Relaxed structures from a DFT study of these cases:
- the sublimation Ti2(C6H12O2)2(dmae)4(s) → Ti2(C6H12O2)2(dmae)4(g) (C6H12O2 has SMILES CC(C)([O-])C(C)(C)[O-]); molecular crystal, 1 formula unit per primitive cell
- the sublimation 1/2 Ti2(C6H12O2)2(dmae)4(s) → TiC14H32N2O4(g) (C6H12O2 has SMILES CC(C)([O-])C(C)(C)[O-]); molecular crystal, 1 formula unit per primitive cell
- solid Ti2(C6H12O2)2(dmae)4 (C6H12O2 has SMILES CC(C)([O-])C(C)(C)[O-]); molecular crystal, 1 formula unit per primitive cell
- gaseous Ti2(C6H12O2)2(dmae)4 (C6H12O2 has SMILES CC(C)([O-])C(C)(C)[O-]); 1 formula unit per primitive cell
- gaseous TiC14H32N2O4, the monomer of Ti2(C6H12O2)2(dmae)4 (C6H12O2 has SMILES CC(C)([O-])C(C)(C)[O-]); 1 formula unit per primitive cell

They can include metastable forms, forms that only their symmetry keeps from distorting, and reference structures, such as a clean host or a free molecule. Many lattices were held, and may come from another functional.

The crystal (TiC14H32N2O4), relaxed in rev-vdW-DF2 with the lattice free:
{"group": "P-1", "cell": {"a": 9.293, "b": 9.916, "c": 11.279, "alpha": 110.53, "beta": 107.63, "gamma": 98.92}, "sites": [["C", "2i", 0.0302, 0.3745, 0.1708], ["C", "2i", 0.0696, 0.8031, 0.0674], ["C", "2i", 0.1072, 0.8844, 0.9001], ["C", "2i", 0.115, 0.2532, 0.4982], ["C", "2i", 0.1629, 0.4868, 0.1708], ["C", "2i", 0.1633, 0.2497, 0.7284], ["C", "2i", 0.2415, 0.2778, 0.6345], ["C", "2i", 0.2798, 0.023, 0.4977], ["C", "2i", 0.2995, 0.6501, 0.5285], ["C", "2i", 0.3277, 0.7126, 0.6813], ["C", "2i", 0.3594, 0.1836, 0.6101], ["C", "2i", 0.3884, 0.1733, 0.2404], ["C", "2i", 0.4636, 0.1806, 0.7431], ["C", "2i", 0.4918, 0.2531, 0.0963], ["H", "2i", 0.0128, 0.267, 0.9103], ["H", "2i", 0.027, 0.1415, 0.4484], ["H", "2i", 0.0528, 0.3395, 0.5188], ["H", "2i", 0.0559, 0.868, 0.7926], ["H", "2i", 0.0644, 0.3787, 0.275], ["H", "2i", 0.0742, 0.311, 0.7322], ["H", "2i", 0.0783, 0.5868, 0.8502], ["H", "2i", 0.0926, 0.9216, 0.1362], ["H", "2i", 0.1028, 0.129, 0.6907], ["H", "2i", 0.1228, 0.0016, 0.9676], ["H", "2i", 0.1341, 0.486, 0.0677], ["H", "2i", 0.1698, 0.2653, 0.427], ["H", "2i", 0.1711, 0.6017, 0.241], ["H", "2i", 0.1715, 0.5961, 0.4667], ["H", "2i", 0.1833, 0.7742, 0.0919], ["H", "2i", 0.1938, 0.9592, 0.5224], ["H", "2i", 0.2178, 0.0225, 0.3975], ["H", "2i", 0.2262, 0.8663, 0.92], ["H", "2i", 0.2441, 0.6393, 0.7001], ["H", "2i", 0.2511, 0.2902, 0.8335], ["H", "2i", 0.2726, 0.1836, 0.1871], ["H", "2i", 0.3124, 0.827, 0.7165], ["H", "2i", 0.3397, 0.7405, 0.5002], ["H", "2i", 0.3692, 0.9632, 0.4882], ["H", "2i", 0.3733, 0.2572, 0.0423], ["H", "2i", 0.3939, 0.058, 0.1868], ["H", "2i", 0.3963, 0.1092, 0.776], ["H", "2i", 0.4044, 0.1941, 0.3467], ["H", "2i", 0.4192, 0.6605, 0.9044], ["H", "2i", 0.4409, 0.866, 0.2749], ["H", "2i", 0.4832, 0.7046, 0.1738], ["H", "2i", 0.4966, 0.8599, 0.9562], ["N", "2i", 0.0024, 0.7815, 0.9251], ["N", "2i", 0.4874, 0.7151, 0.761], ["O", "2i", 0.3078, 0.4557, 0.2102], ["O", "2i", 0.3386, 0.4297, 0.699], ["O", "2i", 0.3838, 0.5426, 0.497], ["O", "2i", 0.4579, 0.2667, 0.5681], ["Ti", "2i", 0.4963, 0.5214, 0.3586]]}

A free molecule (28 C, 64 H, 4 N, 8 O and 2 Ti atoms), relaxed in rev-vdW-DF2:
106
pbc="F F F"
H -1.879 -4.176 4.329
H -1.206 -4.309 2.681
H -2.773 -5.09 3.071
H -3.73 -2.789 4.755
H -4.785 -3.489 3.485
H -4.407 -1.734 3.493
H 3.73 2.789 -4.755
H 4.785 3.489 -3.485
H 4.407 1.734 -3.493
H 1.879 4.176 -4.329
H 1.206 4.309 -2.681
H 2.773 5.09 -3.071
H -1.946 2.893 -3.03
H -3.522 3.699 -2.773
H -3.461 2.008 -3.336
H -5.145 2.662 -1.006
H -4.469 1.532 0.212
H -4.739 0.986 -1.466
H -3.687 4.932 -0.567
H -2.788 5.006 0.971
H -4.178 3.903 0.813
H -1.267 4.606 -1.516
H -0.402 3.081 -1.132
H -0.553 4.365 0.101
H 1.946 -2.893 3.03
H 3.522 -3.699 2.773
H 3.461 -2.008 3.336
H 5.145 -2.662 1.006
H 4.469 -1.532 -0.212
H 4.739 -0.986 1.466
H 3.687 -4.932 0.567
H 2.788 -5.006 -0.971
H 4.178 -3.903 -0.813
H 1.267 -4.606 1.516
H 0.402 -3.081 1.132
H 0.553 -4.365 -0.101
H -3.719 -1.64 -0.147
H -4.575 -1.352 1.381
H 3.719 1.64 0.147
H 4.575 1.352 -1.381
H -2.094 -3.118 0.942
H -3.779 -3.697 1.142
H 2.094 3.118 -0.942
H 3.779 3.697 -1.142
H 1.666 2.531 1.295
H 1.996 0.935 2.038
H -1.666 -2.531 -1.295
H -1.996 -0.935 -2.038
H -2.73 0.477 3.631
H -2.405 2.199 3.267
H -1.626 1.418 4.698
H -1.093 -1.181 3.231
H 0.083 -0.321 4.298
H 0.535 -0.737 2.611
H 2.73 -0.477 -3.631
H 2.405 -2.199 -3.267
H 1.626 -1.418 -4.698
H 1.093 1.181 -3.231
H -0.083 0.321 -4.298
H -0.535 0.737 -2.611
H 0.684 2.034 3.724
H -0.35 2.859 2.507
H -0.684 -2.034 -3.724
H 0.35 -2.859 -2.507
O -2.711 -0.507 1.273
O 2.711 0.507 -1.273
O -2.171 1.084 -1.128
O -2.034 2.391 0.905
O 2.171 -1.084 1.128
O 2.034 -2.391 -0.905
N -2.794 -2.95 2.889
N 2.794 2.95 -2.889
O 0.56 0.926 0.564
O -0.56 -0.926 -0.564
C -2.135 -4.193 3.259
C -3.989 -2.732 3.687
C 3.989 2.732 -3.687
C 2.135 4.193 -3.259
C -2.976 2.746 -2.678
C -4.43 1.84 -0.843
C -3.318 4.331 0.281
C -1.07 3.86 -0.73
C 2.976 -2.746 2.678
C 4.43 -1.84 0.843
C 3.318 -4.331 -0.281
C 1.07 -3.86 0.73
C -3.575 -1.561 0.951
C 3.575 1.561 -0.951
C -3.049 -2.905 1.453
C 3.049 2.905 -1.453
C 1.2 1.594 1.653
C -1.2 -1.594 -1.653
C -3.002 2.24 -1.234
C -2.366 3.233 -0.194
C 3.002 -2.24 1.234
C 2.366 -3.233 0.194
C -1.97 1.269 3.655
C -0.295 -0.423 3.26
C 1.97 -1.269 -3.655
C 0.295 0.423 -3.26
C 0.177 1.924 2.743
C -0.177 -1.924 -2.743
N -0.849 0.866 2.793
N 0.849 -0.866 -2.793
Ti -1.448 0.623 0.552
Ti 1.448 -0.623 -0.552

A free molecule (14 C, 32 H, 2 N, 4 O and 1 Ti atoms), relaxed in rev-vdW-DF2:
53
pbc="F F F"
H 2.002 -3.913 1.835
H 3.005 -2.797 2.803
H 3.701 -3.598 1.359
H 1.236 -3.297 -0.286
H 2.804 -2.758 -0.966
H 1.398 -1.636 -0.886
H -1.683 3.366 -2.853
H -1.429 2.266 -4.242
H -0.108 3.323 -3.678
H 0.474 0.503 -4.035
H 1.027 0.025 -2.405
H 1.568 1.572 -3.115
H -2.121 -0.168 -3.874
H -2.674 -1.151 -2.494
H -0.956 -1.174 -2.963
H -3.4 1.7 -2.551
H -2.733 2.236 -0.979
H -3.59 0.672 -1.107
H 3.625 1.089 0.371
H 2.689 0.151 -0.811
H -2.767 2.624 2.605
H -1.333 2.265 3.598
H 3.5 -0.681 2.037
H 4.238 -1.25 0.509
H -0.218 -2.033 1.475
H -1.836 -1.555 0.876
H -1.631 -2.088 2.59
H 0.977 -0.708 2.917
H -0.349 -0.591 4.136
H 0.408 0.891 3.453
H -2.572 0.133 3.404
H -2.831 0.408 1.649
O 1.633 0.855 0.831
O -0.981 2.442 1.566
O -0.007 2.23 -1.184
O -1.109 0.107 -0.663
N 2.299 -2.014 0.985
C 2.778 -3.135 1.78
C 1.925 -2.442 -0.356
C -0.959 2.707 -3.349
C 0.719 0.878 -3.029
C -1.845 -0.534 -2.872
C -2.908 1.363 -1.627
C 2.815 0.34 0.272
C -1.822 2.049 2.628
C 3.276 -0.929 0.985
C -0.463 1.62 -2.395
C -1.592 0.628 -1.913
C -1.166 -1.545 1.743
C 0.095 -0.136 3.228
C -2.124 0.559 2.481
N -0.877 -0.15 2.116
Ti -0.103 1.281 0.402

A free molecule (14 C, 32 H, 2 N, 4 O and 1 Ti atoms), relaxed in rev-vdW-DF2:
53
pbc="F F F"
H 3.269 -0.485 1.19
H 2.052 -0.832 2.449
H 3.39 0.335 2.788
H 3.274 1.608 0.071
H 3.379 2.498 1.634
H 2.07 2.865 0.465
H 0.142 -3.654 1.483
H -1.589 -3.91 1.855
H -0.548 -3.025 3
H -3.077 -1.768 2.182
H -2.472 -0.208 1.536
H -1.786 -0.887 3.039
H -3.18 -3.338 -0.019
H -3.096 -2.512 -1.597
H -3.602 -1.604 -0.151
H 0.517 -2.763 -0.783
H -0.704 -2.897 -2.08
H -0.743 -4.037 -0.711
H -0.937 2.623 2.552
H 0.339 3.498 1.674
H 2.132 -0.806 -3.012
H 2.559 0.906 -2.79
H 0.465 0.732 3.015
H 1.549 2.136 3.306
H -2.069 2.308 -1.652
H -2.141 0.696 -2.415
H -1.755 2.149 -3.417
H 0.408 3.257 -3.092
H 1.543 2.624 -1.856
H 0.017 3.394 -1.338
H 0.489 0.961 -4.09
H -0.224 -0.366 -3.108
O -0.494 1.906 0.653
O 1.738 -0.015 -1.132
O 0.074 -1.041 1.241
O -1.223 -0.704 -0.799
N 1.843 1.025 1.49
C 2.692 -0.052 2.02
C 2.691 2.062 0.882
C -0.751 -3.198 1.931
C -2.183 -1.141 2.043
C -2.925 -2.387 -0.516
C -0.538 -2.994 -0.996
C -0.077 2.487 1.867
C 1.803 0.136 -2.532
C 0.966 1.586 2.537
C -1.089 -1.871 1.251
C -1.464 -2.009 -0.268
C -1.63 1.665 -2.428
C 0.482 2.759 -2.104
C 0.423 0.523 -3.071
N -0.208 1.46 -2.12
Ti 0.199 0.303 -0.077
